Relaxed structures from a DFT study of these cases:
- the sublimation Ga2(NEt2)2(tBu)2Cl2(s) → Ga2(NEt2)2(tBu)2Cl2(g); molecular crystal, 1 formula unit per primitive cell
- the sublimation 1/2 Ga2(NEt2)2(tBu)2Cl2(s) → GaC8ClH19N(g); molecular crystal, 1 formula unit per primitive cell
- gaseous Ga2(NEt2)2(tBu)2Cl2 in the saturated vapor over solid Ga2(NEt2)2(tBu)2Cl2; molecular crystal, 1 formula unit per primitive cell
- gaseous GaC8ClH19N in the saturated vapor over solid Ga2(NEt2)2(tBu)2Cl2; molecular crystal, 1 formula unit per primitive cell
- gaseous GaC8ClH19N, the monomer of Ga2(NEt2)2(tBu)2Cl2; 1 formula unit per primitive cell

They can include metastable forms, forms that only their symmetry keeps from distorting, and reference structures, such as a clean host or a free molecule. Many lattices were held, and may come from another functional.

The crystal (GaC8ClH19N), relaxed in rev-vdW-DF2 with the lattice free:
{"group": "P-1", "cell": {"a": 7.501, "b": 8.85, "c": 9.005, "alpha": 85.46, "beta": 74.29, "gamma": 69.47}, "sites": [["C", "2i", 0.001, 0.3794, 0.2344], ["C", "2i", 0.1305, 0.6533, 0.6142], ["C", "2i", 0.2548, 0.6969, 0.1876], ["C", "2i", 0.2743, 0.8669, 0.7507], ["C", "2i", 0.2927, 0.9365, 0.2883], ["C", "2i", 0.3694, 0.6834, 0.7428], ["C", "2i", 0.3989, 0.7604, 0.2326], ["C", "2i", 0.4259, 0.2492, 0.9068], ["Cl", "2i", 0.2786, 0.2569, 0.5483], ["Ga", "2i", 0.4883, 0.3631, 0.598], ["H", "2i", 0.0121, 0.3046, 0.1379], ["H", "2i", 0.0525, 0.4926, 0.7969], ["H", "2i", 0.0741, 0.7824, 0.5866], ["H", "2i", 0.1121, 0.907, 0.7826], ["H", "2i", 0.1222, 0.5855, 0.5204], ["H", "2i", 0.127, 0.7001, 0.2845], ["H", "2i", 0.1506, 0.3506, 0.2484], ["H", "2i", 0.1608, 0.9504, 0.3851], ["H", "2i", 0.1952, 0.7741, 0.0966], ["H", "2i", 0.2427, 0.0115, 0.1927], ["H", "2i", 0.3108, 0.6312, 0.8526], ["H", "2i", 0.3176, 0.9159, 0.8387], ["H", "2i", 0.3181, 0.2059, 0.8777], ["H", "2i", 0.3232, 0.922, 0.6402], ["H", "2i", 0.3262, 0.5725, 0.1407], ["H", "2i", 0.347, 0.3733, 0.9541], ["H", "2i", 0.3882, 0.9875, 0.3259], ["H", "2i", 0.4708, 0.3495, 0.2722], ["H", "2i", 0.4783, 0.1728, 0.0007], ["N", "2i", 0.3427, 0.6061, 0.6127]]}

A free molecule (16 C, 2 Cl, 2 Ga, 38 H and 2 N atoms), relaxed in rev-vdW-DF2:
60
pbc="F F F"
H 0.775 -2.307 -3.464
H 1.782 -3.381 -2.473
H 2.144 -1.644 -2.523
H -1.601 -2.313 -3.163
H -2.547 -0.897 -3.664
H -2.709 -1.515 -2.008
H -0.775 2.307 3.464
H -1.782 3.381 2.473
H -2.144 1.644 2.523
H 1.601 2.313 3.163
H 2.547 0.897 3.664
H 2.709 1.515 2.008
H -0.173 2.45 -2.777
H 0.928 3.843 -2.795
H 0.008 3.463 -1.324
H 1.791 0.979 -3.579
H 3.317 0.951 -2.655
H 2.844 2.412 -3.56
H 3.579 2.416 -0.553
H 2.235 3.462 -0.018
H 3.097 3.827 -1.53
H 0.173 -2.45 2.777
H -0.928 -3.843 2.795
H -0.008 -3.463 1.324
H -1.791 -0.979 3.579
H -3.317 -0.951 2.655
H -2.844 -2.412 3.56
H -3.579 -2.416 0.553
H -2.235 -3.462 0.018
H -3.097 -3.827 1.53
H -0.399 -2.921 -1.327
H 1.009 -2.386 -0.39
H -0.167 -0.248 -3.219
H -1.329 0.596 -2.177
H 0.399 2.921 1.327
H -1.009 2.386 0.39
H 0.167 0.248 3.219
H 1.329 -0.596 2.177
Cl 3.031 -0.577 0.024
Cl -3.031 0.577 -0.024
C 1.327 -2.38 -2.516
C -1.992 -1.343 -2.825
C -1.327 2.38 2.516
C 1.992 1.343 2.825
C 0.551 3.011 -2.168
C 2.459 1.58 -2.939
C 2.713 3.002 -0.899
C -0.551 -3.011 2.168
C -2.459 -1.58 2.939
C -2.713 -3.002 0.899
C 0.425 -2.186 -1.3
C -0.885 -0.387 -2.391
C -0.425 2.186 1.3
C 0.885 0.387 2.391
C 1.731 2.146 -1.712
C -1.731 -2.146 1.712
N -0.145 -0.813 -1.166
N 0.145 0.813 1.166
Ga 1.216 0.584 -0.559
Ga -1.216 -0.584 0.559

A free molecule (8 C, 1 Cl, 1 Ga, 19 H and 1 N atoms), relaxed in rev-vdW-DF2:
30
pbc="F F F"
H -2.727 2.024 1.032
H -1.4 3.157 1.38
H -1.509 2.367 -0.22
H -1.557 -1.04 3.357
H -2.875 -2.17 2.97
H -1.225 -2.485 2.367
H 0.504 1.397 -2.596
H 2.226 1.733 -2.298
H 1.04 1.959 -0.992
H 1.163 -0.954 -3.427
H 2.125 -2.029 -2.392
H 2.872 -0.57 -3.097
H 2.906 -1.227 -0.066
H 2.453 0.395 0.519
H 3.614 0.222 -0.819
H -0.895 0.976 2.467
H 0.271 1.299 1.186
H -3.08 -0.183 1.485
H -2.661 -1.611 0.53
Cl -0.855 -2.814 -1.313
N -1.109 -0.222 0.745
Ga -0.091 -0.896 -0.608
C -1.658 2.219 0.861
C -1.964 -1.696 2.572
C 1.306 1.315 -1.845
C 1.944 -0.975 -2.651
C 2.686 -0.195 -0.382
C -0.792 1.062 1.368
C -2.274 -0.917 1.291
C 1.561 -0.139 -1.426

A free molecule (8 C, 1 Cl, 1 Ga, 19 H and 1 N atoms), relaxed in rev-vdW-DF2:
30
pbc="F F F"
H 3.082 2.226 -0.895
H 2.745 2.837 -2.532
H 1.555 3.086 -1.225
H 2.562 -1.767 -1.697
H 2.949 -2.38 -0.07
H 1.263 -2.404 -0.661
H -0.483 -1.966 1.506
H -1.647 -1.572 2.792
H -0.233 -0.526 2.531
H -2.463 -2.034 -0.151
H -3.525 -0.611 -0.327
H -3.58 -1.59 1.162
H -3.128 1.482 1.135
H -1.792 1.503 2.316
H -3.195 0.438 2.578
H 2.318 0.386 -2.505
H 0.797 1.26 -2.733
H 2.931 0.105 0.003
H 1.6 -0.532 0.964
Cl -1.829 1.764 -1.817
N 1.024 0.376 -0.845
Ga -0.74 0.495 -0.407
C 2.287 2.378 -1.641
C 2.2 -1.826 -0.659
C -0.994 -1.132 2.013
C -2.906 -1.179 0.385
C -2.521 0.854 1.805
C 1.597 1.061 -2.004
C 1.967 -0.432 -0.07
C -1.841 -0.296 1.05
